Relaxed surfaces of MgCd2Se3 (Cmc21)

Miller indices refer to the conventional cell with roughly a = 12.8 Å, b = 7.4 Å, c = 7.0 Å. A slab's termination, or an adsorbate's site, needn't be the most stable one. Unless it was free, the lattice is the bulk crystal's, which may come from another functional.

A (100) slab with O added as an adsorbate (8 Cd, 4 Mg, 1 O and 12 Se atoms), relaxed in r2SCAN+rVV10 with the first 16 atoms held:
25
Lattice="6.9675 0 0 0 7.4059 0 0 0 25.0358" pbc="T T F"
Se 0.813 2.304 5.8
Se 4.297 5.102 5.8
Cd 3.214 2.879 6.478
Cd 6.698 4.527 6.478
Mg 0.075 1.198 7.962
Mg 3.559 6.207 7.962
Se 4.457 1.209 8.086
Se 0.973 6.197 8.086
Se 0.911 2.432 10.086
Se 4.394 4.974 10.086
Cd 3.567 2.456 10.258
Cd 0.083 4.95 10.258
Cd 0.083 1.247 12.277
Cd 3.567 6.159 12.277
Se 4.394 1.271 12.45
Se 0.911 6.135 12.45
Se 1.149 2.589 14.319
Se 4.431 4.907 14.453
Mg 0.038 4.895 14.577
Mg 3.754 2.421 14.686
Cd 0.115 0.854 15.907
O 5.108 1.738 15.918
Cd 3.118 6.32 16.174
Se 0.624 5.958 16.817
Se 3.836 1.176 17.146

A (100) slab with O added as an adsorbate (8 Cd, 4 Mg, 1 O and 12 Se atoms), relaxed in r2SCAN+rVV10 with the first 16 atoms held:
25
Lattice="6.9675 0 0 0 7.4059 0 0 0 25.0358" pbc="T T F"
Se 0.813 2.304 5.8
Se 4.297 5.102 5.8
Cd 3.214 2.879 6.478
Cd 6.698 4.527 6.478
Mg 0.075 1.198 7.962
Mg 3.559 6.207 7.962
Se 4.457 1.209 8.086
Se 0.973 6.197 8.086
Se 0.911 2.432 10.086
Se 4.394 4.974 10.086
Cd 3.567 2.456 10.258
Cd 0.083 4.95 10.258
Cd 0.083 1.247 12.277
Cd 3.567 6.159 12.277
Se 4.394 1.271 12.45
Se 0.911 6.135 12.45
Se 0.952 2.593 14.411
Se 4.418 4.856 14.474
Mg 3.511 2.438 14.608
Mg 0.031 5.001 14.603
O 0.501 6.488 15.735
Cd 6.522 1.008 15.89
Cd 3.336 6.301 16.382
Se 4.192 1.303 16.803
Se 1.04 5.607 17.31

A (100) slab with O added as an adsorbate (8 Cd, 4 Mg, 1 O and 12 Se atoms), relaxed in r2SCAN+rVV10 with the first 16 atoms held:
25
Lattice="6.9675 0 0 0 7.4059 0 0 0 25.0358" pbc="T T F"
Se 0.813 2.304 5.8
Se 4.297 5.102 5.8
Cd 3.214 2.879 6.478
Cd 6.698 4.527 6.478
Mg 0.075 1.198 7.962
Mg 3.559 6.207 7.962
Se 4.457 1.209 8.086
Se 0.973 6.197 8.086
Se 0.911 2.432 10.086
Se 4.394 4.974 10.086
Cd 3.567 2.456 10.258
Cd 0.083 4.95 10.258
Cd 0.083 1.247 12.277
Cd 3.567 6.159 12.277
Se 4.394 1.271 12.45
Se 0.911 6.135 12.45
Se 0.921 2.542 14.409
Se 4.529 4.906 14.44
Mg 3.5 2.528 14.534
Mg 0.135 4.967 14.629
O 3.56 1.399 16.046
Cd 0.105 0.856 16.197
Cd 3.424 6.441 16.224
Se 0.995 5.935 16.826
Se 4.745 1.017 17.392

A (100) slab (8 Cd, 4 Mg and 12 Se atoms), relaxed in r2SCAN+rVV10 with the first 16 atoms held:
24
Lattice="6.9675 0 0 0 7.4059 0 0 0 25.0358" pbc="T T F"
Se 0.813 2.304 5.8
Se 4.297 5.102 5.8
Cd 3.214 2.879 6.478
Cd 6.698 4.527 6.478
Mg 0.075 1.198 7.962
Mg 3.559 6.207 7.962
Se 4.457 1.209 8.086
Se 0.973 6.197 8.086
Se 0.911 2.432 10.086
Se 4.394 4.974 10.086
Cd 3.567 2.456 10.258
Cd 0.083 4.95 10.258
Cd 0.083 1.247 12.277
Cd 3.567 6.159 12.277
Se 4.394 1.271 12.45
Se 0.911 6.135 12.45
Se 0.972 2.503 14.447
Se 4.455 4.915 14.453
Mg 3.554 2.509 14.571
Mg 0.07 4.907 14.574
Cd 6.697 0.833 16.057
Cd 3.213 6.591 16.058
Se 4.294 1.409 16.735
Se 0.81 6.016 16.734

A (100) slab with S added as an adsorbate (8 Cd, 4 Mg, 1 S and 12 Se atoms), relaxed in r2SCAN+rVV10 with the first 16 atoms held:
25
Lattice="6.9675 0 0 0 7.4059 0 0 0 25.0358" pbc="T T F"
Se 0.813 2.304 5.8
Se 4.297 5.102 5.8
Cd 3.214 2.879 6.478
Cd 6.698 4.527 6.478
Mg 0.075 1.198 7.962
Mg 3.559 6.207 7.962
Se 4.457 1.209 8.086
Se 0.973 6.197 8.086
Se 0.911 2.432 10.086
Se 4.394 4.974 10.086
Cd 3.567 2.456 10.258
Cd 0.083 4.95 10.258
Cd 0.083 1.247 12.277
Cd 3.567 6.159 12.277
Se 4.394 1.271 12.45
Se 0.911 6.135 12.45
Se 1.128 2.632 14.333
Se 4.53 4.815 14.307
Mg 3.666 2.415 14.617
Mg 0.143 4.976 14.7
Cd 6.883 1.338 16.176
Cd 4.447 6.265 16.463
Se 1.271 6.511 16.605
Se 4.421 1.401 16.855
S 6.638 5.039 17.259

A (100) slab with S added as an adsorbate (8 Cd, 4 Mg, 1 S and 12 Se atoms), relaxed in r2SCAN+rVV10 with the first 16 atoms held:
25
Lattice="6.9675 0 0 0 7.4059 0 0 0 25.0358" pbc="T T F"
Se 0.813 2.304 5.8
Se 4.297 5.102 5.8
Cd 3.214 2.879 6.478
Cd 6.698 4.527 6.478
Mg 0.075 1.198 7.962
Mg 3.559 6.207 7.962
Se 4.457 1.209 8.086
Se 0.973 6.197 8.086
Se 0.911 2.432 10.086
Se 4.394 4.974 10.086
Cd 3.567 2.456 10.258
Cd 0.083 4.95 10.258
Cd 0.083 1.247 12.277
Cd 3.567 6.159 12.277
Se 4.394 1.271 12.45
Se 0.911 6.135 12.45
Se 1.372 2.982 13.66
Se 4.661 4.956 14.447
Mg 3.797 2.545 14.697
Mg 0.246 5.045 14.747
S 1.509 2.851 15.919
Cd 3.511 6.579 16.132
Cd 0.036 0.903 16.466
Se 4.57 1.401 16.832
Se 1.112 6.087 16.89
